Relaxed structures: Cmcm Pd3Te2(010) on Ia-3 La2O3(110)

6 cells of Pd3Te2(010) on 2 of La2O3(110), with [100] along [001]; the film is strained by +0.6% and −2.5% in the plane and +1.3% along its normal. The learned potential PET-MAD placed the film on the substrate, for up to three pairs of terminations. DFT then relaxed up to 6 Å on each side of the interface, with the rest of the substrate held and the rest of the film rigid, and the same atoms of each slab alone.

The interface (80 La, 120 O, 72 Pd and 48 Te atoms), relaxed in r2SCAN+rVV10:
320
Lattice="6.5441 9.2548 0 -13.0883 9.2548 0 0 0 44.8" pbc="T T F"
La 1.867 5.608 6.62
La -1.405 14.863 6.62
O -3.95 8.563 6.717
O 5.866 8.563 6.717
O -7.515 10.188 6.671
O 2.301 10.188 6.671
O -5.606 5.542 6.803
La -1.835 7.83 6.828
O -8.879 14.797 6.803
La -5.107 17.085 6.828
O -0.43 5.976 6.911
La -8.379 12.456 6.86
La 1.437 12.456 6.86
O -3.702 15.231 6.911
O 2.182 3.456 7.024
La -5.23 10.528 7.023
La 4.586 10.528 7.023
O -1.09 12.711 7.024
O -2.876 3.511 7.118
O -6.148 12.766 7.118
O -10.645 9.176 8.336
O -0.828 9.176 8.336
La -5.065 7.072 8.418
La 4.751 7.072 8.418
O -7.581 6.875 8.501
O 2.235 6.875 8.501
O -0.577 2.401 8.646
La -1.573 4.601 8.641
O -3.849 11.656 8.646
La -4.845 13.856 8.641
O -2.661 6.83 8.742
La -8.212 9.248 8.692
La 1.604 9.248 8.692
O -5.933 16.084 8.742
O -5.814 9.372 8.988
O 4.002 9.372 8.988
La -11.321 11.447 8.954
La -1.505 11.446 8.954
O -8.82 11.604 8.973
O 0.996 11.604 8.973
La -1.453 7.955 10.532
La -4.725 17.21 10.532
O -2.71 3.474 10.564
O -5.479 5.976 10.554
O -5.982 12.729 10.564
O -8.751 15.23 10.554
La -1.475 1.429 10.73
O -0.543 5.659 10.675
La -7.994 6.041 10.731
La 1.822 6.041 10.731
La -4.747 10.683 10.73
O -3.815 14.914 10.675
O 2.224 3.686 10.803
O -1.048 12.94 10.803
La -5.077 3.617 10.939
O -8.95 8.359 10.866
O 0.866 8.359 10.866
O -12.203 10.138 10.881
O -2.386 10.138 10.881
La -8.349 12.872 10.939
O -5.649 9.246 12.411
O 4.167 9.246 12.411
La -1.823 4.759 12.483
O -2.488 7.166 12.501
La -5.095 14.014 12.483
O -5.76 16.421 12.501
O -9.032 11.274 12.622
O 0.784 11.274 12.622
La 1.636 2.314 12.711
La -4.908 6.941 12.711
La 4.908 6.941 12.711
La -1.636 11.569 12.711
O -0.784 2.609 12.801
O -4.056 11.863 12.801
O -7.328 6.716 12.922
O 2.488 6.716 12.922
La -7.994 9.123 12.94
La 1.822 9.123 12.94
O -4.167 4.636 13.011
O -7.439 13.891 13.011
La -1.45 1.025 14.486
La -4.722 10.28 14.486
O 2.377 3.726 14.557
O -0.895 5.52 14.572
O -12.047 10.208 14.647
O -2.231 10.208 14.647
O -0.895 12.981 14.557
O -4.167 14.775 14.572
La -1.822 7.834 14.715
La -8.367 12.462 14.715
La 1.45 12.462 14.715
La -5.095 17.089 14.715
O -9.265 8.241 14.783
O 0.551 8.241 14.783
La -8.367 5.916 14.943
La 1.45 5.916 14.943
O -4.313 7.937 14.858
O 5.503 7.937 14.858
O -7.095 10.424 14.872
O 2.721 10.424 14.872
O -4.056 4.558 16.418
O -7.328 13.812 16.418
O -1.041 2.271 16.508
La 1.45 2.446 16.49
O -4.313 11.525 16.508
La -1.822 11.7 16.49
O -7.095 7.071 16.629
O 2.721 7.071 16.629
La -1.636 4.627 16.719
La -8.18 9.255 16.719
La 1.636 9.255 16.719
La -4.908 13.882 16.719
O -9.265 11.438 16.808
O 0.551 11.438 16.808
La -4.722 6.809 16.947
O -2.231 6.984 16.929
La -7.994 16.064 16.947
O -5.503 16.239 16.929
O 0.784 4.697 17.019
O -2.488 13.952 17.019
La -4.722 3.339 18.494
La -7.994 12.594 18.494
O -9.265 8.085 18.565
O 0.551 8.085 18.565
O -12.047 10.572 18.58
O -2.231 10.572 18.58
La -1.45 1.42 18.722
La -7.994 6.048 18.722
La 1.822 6.048 18.722
O -7.095 10.269 18.654
O 2.721 10.269 18.654
La -4.722 10.675 18.722
O -4.314 8.302 18.79
O 5.503 8.302 18.79
O -2.377 3.735 18.865
O -5.649 5.528 18.88
O -5.649 12.99 18.865
O -8.921 14.783 18.88
La -11.639 8.23 18.951
La -1.822 8.23 18.951
O 0.872 4.61 20.403
O -2.413 13.871 20.416
La -8.363 9.39 20.498
La 1.44 9.385 20.504
O -9.017 11.773 20.503
O 0.774 11.789 20.509
O -2.511 6.649 20.658
La -4.924 6.979 20.726
La 4.897 6.961 20.711
La -1.638 11.546 20.722
La -11.446 11.555 20.719
O -5.771 15.896 20.653
O -7.342 7.239 20.794
O 2.487 7.239 20.771
O -0.796 2.074 20.945
La -1.445 4.497 20.925
La -4.715 13.746 20.943
O -0.91 9.246 21.002
O -10.721 9.253 20.999
O -4.064 11.325 21.008
La -7.996 5.683 22.511
La 1.839 5.668 22.48
O -5.539 5.603 22.615
O 5.569 8.37 22.628
O -7.297 10.155 22.581
O 2.408 10.18 22.597
O -8.771 14.852 22.62
O -4.23 8.383 22.669
La -8.309 12.498 22.714
La 1.478 12.509 22.715
O 2.323 3.317 22.816
O -2.683 3.628 22.825
La -1.857 7.812 22.803
La -5.147 17.11 22.78
O -0.544 5.779 22.897
O -1.073 12.559 22.87
O -5.889 12.87 22.901
O -3.846 15.061 22.924
La -1.762 1.337 23.035
La -5.012 10.598 23.155
O 2.261 7.149 24.196
O -10.579 9.342 24.198
O -0.807 9.379 24.224
O -0.326 2.621 24.339
O -7.543 7.029 24.345
La 4.638 7.123 24.442
O -2.901 6.468 24.53
La -5.131 7.079 24.464
La -1.568 4.633 24.598
La -8.196 9.27 24.59
La 1.607 9.32 24.624
La -4.929 14.021 24.65
O -6.2 15.853 24.603
La -11.149 11.438 24.779
O -8.789 11.568 24.758
O 0.991 11.642 24.804
La -1.315 11.452 24.851
O -3.708 11.948 24.948
O -5.79 9.332 25.094
O 3.997 9.369 25.141
Te 3.231 4.833 26.827
Te -0.052 7.096 26.823
Pd -3.646 12.359 27.131
Pd 3.935 9.156 27.204
Pd -5.757 9.384 27.189
Pd -7.887 6.438 27.546
Pd 0.653 4.635 27.64
Te -6.363 12.089 27.686
Te -3.924 15.226 27.748
Te -7.13 16.927 27.72
Te -3.016 9.727 27.755
Te -0.925 13.104 27.799
Te -5.226 6.661 27.887
Te -8.537 9.024 27.935
Te 1.904 10.589 27.909
Te -2.052 4.39 28.001
Te 1.262 1.999 28.07
Pd 2.234 6.905 28.13
Pd -2.22 7.119 28.338
Pd -11.238 8.545 28.347
Pd -0.413 9.296 28.327
Pd -9.134 11.995 28.327
Pd -7.644 14.388 28.326
Pd -4.791 3.963 28.368
Pd -0.468 0.508 29.56
Pd -2.442 11.723 29.614
Pd -4.781 13.366 29.567
Pd -2.728 2.374 29.711
Pd -4.558 8.559 29.71
Pd -6.891 10.254 29.679
Pd 4.348 7.235 29.806
Pd 1.912 3.773 30.043
Pd -6.719 5.495 29.977
Pd -0.535 5.512 30.045
Pd -9.209 7.222 29.973
Pd 1.766 8.875 29.957
Te -0.506 10.161 30.866
Te -9.014 11.66 30.945
Te -6.863 14.678 30.859
Te -4.683 3.942 30.999
Te 1.885 6.312 30.967
Te -2.536 7.08 30.962
Te -11.361 8.657 30.981
Te -4.67 10.978 31.038
Te -0.426 3.079 31.122
Te -6.871 7.911 31.136
Te -2.535 14.031 31.118
Te 4.001 9.423 31.201
Pd -0.21 7.744 32.104
Pd -0.469 12.563 32.143
Pd -9.2 14.074 32.105
Pd -4.604 15.504 32.132
Pd -2.432 4.699 32.218
Pd -4.822 6.365 32.162
Pd -9.027 9.263 32.179
Pd -2.687 9.392 32.216
Pd 1.802 10.805 32.178
Pd -11.312 11.017 32.231
Pd -6.801 12.366 32.209
Pd -7.04 17.057 32.175
Pd -0.367 3.194 33.777
Pd 1.814 6.279 33.777
Pd -6.911 7.821 33.777
Pd 3.996 9.363 33.777
Pd -4.73 10.906 33.777
Pd -2.548 13.991 33.777
Te 0.166 0.505 34.254
Te -3.077 2.795 34.252
Te 2.347 3.59 34.254
Te -6.378 5.132 34.254
Te -0.896 5.88 34.252
Te 4.528 6.675 34.254
Te -9.621 7.423 34.252
Te -4.197 8.217 34.254
Te 1.286 8.965 34.252
Te -7.44 10.507 34.252
Te -2.016 11.302 34.254
Te -5.258 13.592 34.252
Pd -3.64 5.51 34.66
Pd -1.458 8.595 34.66
Pd -10.184 10.138 34.66
Pd 0.723 11.68 34.66
Pd -8.002 13.223 34.66
Pd -5.821 16.308 34.66
Pd 0.782 2.377 36.282
Pd -1.523 4.009 36.281
Pd 2.963 5.462 36.282
Pd -5.762 7.005 36.282
Pd 0.659 7.094 36.281
Pd 5.145 8.547 36.282
Pd -8.067 8.636 36.281
Pd -3.581 10.09 36.282
Pd 2.84 10.179 36.281
Pd -5.885 11.721 36.281
Pd -1.4 13.175 36.282
Pd -3.704 14.806 36.281
Te -3.638 5.507 37.315
Te -1.457 8.592 37.315
Te -10.182 10.134 37.315
Te 0.725 11.677 37.315
Te -8.001 13.219 37.315
Te -5.819 16.304 37.315
Te -1.458 1.647 37.741
Te 0.724 4.732 37.741
Te -8.002 6.274 37.741
Te 2.905 7.817 37.741
Te -5.821 9.359 37.741
Te -3.639 12.444 37.741
Pd -3.542 3.124 38.243
Pd -5.915 4.802 38.246
Pd -1.36 6.209 38.243
Pd -10.086 7.751 38.243
Pd -3.733 7.887 38.246
Pd 0.821 9.293 38.243
Pd -12.459 9.429 38.246
Pd -7.904 10.836 38.243
Pd -1.552 10.972 38.246
Pd -10.278 12.514 38.246
Pd -5.723 13.921 38.243
Pd -8.096 15.599 38.246

The strained slab of Cmcm Pd3Te2(010) alone (72 Pd and 48 Te atoms), relaxed in r2SCAN+rVV10:
120
Lattice="6.5441 9.2548 0 -13.0883 9.2548 0 0 0 25.6" pbc="T T F"
Te 3.309 4.855 7.215
Te -0.029 7.217 7.216
Pd -3.615 12.488 7.629
Pd 0.667 4.659 7.843
Pd -7.832 6.523 7.824
Pd -5.916 9.233 7.777
Te -0.936 13.141 7.904
Te -3.891 15.23 7.905
Te -5.14 6.628 8.031
Te -8.63 9.095 8.03
Te -3.171 9.791 7.951
Te 1.796 10.555 7.989
Te -6.305 12.006 7.951
Te -7.24 16.942 7.989
Te 1.364 2.044 8.112
Te -2.031 4.446 8.111
Pd -2.323 7.152 8.535
Pd -9.077 11.924 8.534
Pd -4.83 3.872 8.568
Pd 2.193 6.817 8.624
Pd -11.333 8.468 8.568
Pd -0.589 9.438 8.598
Pd -7.499 14.323 8.599
Pd 3.812 9.107 8.67
Pd -2.33 11.729 9.908
Pd -4.759 13.444 9.909
Pd -0.243 0.802 9.956
Pd -2.667 2.515 9.954
Pd -4.525 8.5 10.047
Pd -7.072 10.3 10.048
Pd -6.693 5.45 10.144
Pd -9.223 7.24 10.144
Pd 1.904 3.776 10.201
Pd -0.579 5.533 10.2
Pd 4.394 6.917 10.262
Pd 1.552 8.926 10.262
Te -4.68 3.912 11.195
Te -2.533 7.049 11.206
Te -11.344 8.625 11.195
Te -0.544 10.199 11.195
Te -9.104 11.694 11.206
Te -6.797 14.62 11.195
Te -0.41 3.14 11.346
Te 1.837 6.315 11.264
Te 3.996 9.37 11.338
Te -4.695 10.959 11.299
Te -2.511 14.05 11.338
Te -6.879 7.871 11.367
Pd -2.447 4.672 12.45
Pd -4.829 6.316 12.393
Pd -0.227 7.75 12.365
Pd -9.029 9.286 12.393
Pd 1.853 10.813 12.448
Pd -11.374 10.984 12.45
Pd -0.449 12.587 12.397
Pd -9.211 14.102 12.366
Pd -4.577 15.507 12.397
Pd -7.017 17.087 12.448
Pd -2.725 9.369 12.465
Pd -6.853 12.286 12.464
Pd -0.372 3.194 14.018
Pd 1.809 6.279 14.018
Pd -6.916 7.822 14.018
Pd 3.991 9.364 14.018
Pd -4.735 10.906 14.018
Pd -2.553 13.991 14.018
Te 0.161 0.505 14.495
Te -3.082 2.796 14.493
Te 2.342 3.59 14.495
Te -6.383 5.133 14.495
Te -0.9 5.881 14.493
Te 4.524 6.675 14.495
Te -9.626 7.423 14.493
Te -4.202 8.218 14.495
Te 1.281 8.966 14.493
Te -7.445 10.508 14.493
Te -2.02 11.303 14.495
Te -5.263 13.593 14.493
Pd -3.644 5.511 14.901
Pd -1.463 8.596 14.901
Pd -10.189 10.138 14.901
Pd 0.718 11.681 14.901
Pd -8.007 13.223 14.901
Pd -5.826 16.308 14.901
Pd 0.777 2.378 16.523
Pd -1.527 4.009 16.522
Pd 2.958 5.463 16.523
Pd -5.767 7.005 16.523
Pd 0.654 7.094 16.522
Pd 5.14 8.548 16.523
Pd -8.072 8.637 16.522
Pd -3.586 10.09 16.523
Pd 2.835 10.179 16.522
Pd -5.89 11.722 16.522
Pd -1.404 13.175 16.523
Pd -3.709 14.807 16.522
Te -3.643 5.507 17.556
Te -1.461 8.592 17.556
Te -10.187 10.135 17.556
Te 0.72 11.677 17.556
Te -8.005 13.22 17.556
Te -5.824 16.305 17.556
Te -1.462 1.648 17.982
Te 0.719 4.732 17.982
Te -8.007 6.275 17.982
Te 2.9 7.817 17.982
Te -5.825 9.36 17.982
Te -3.644 12.445 17.982
Pd -3.546 3.124 18.484
Pd -5.92 4.802 18.487
Pd -1.365 6.209 18.484
Pd -10.091 7.752 18.484
Pd -3.738 7.887 18.487
Pd 0.816 9.294 18.484
Pd -12.464 9.43 18.487
Pd -7.909 10.837 18.484
Pd -1.557 10.972 18.487
Pd -10.283 12.515 18.487
Pd -5.728 13.921 18.484
Pd -8.101 15.6 18.487
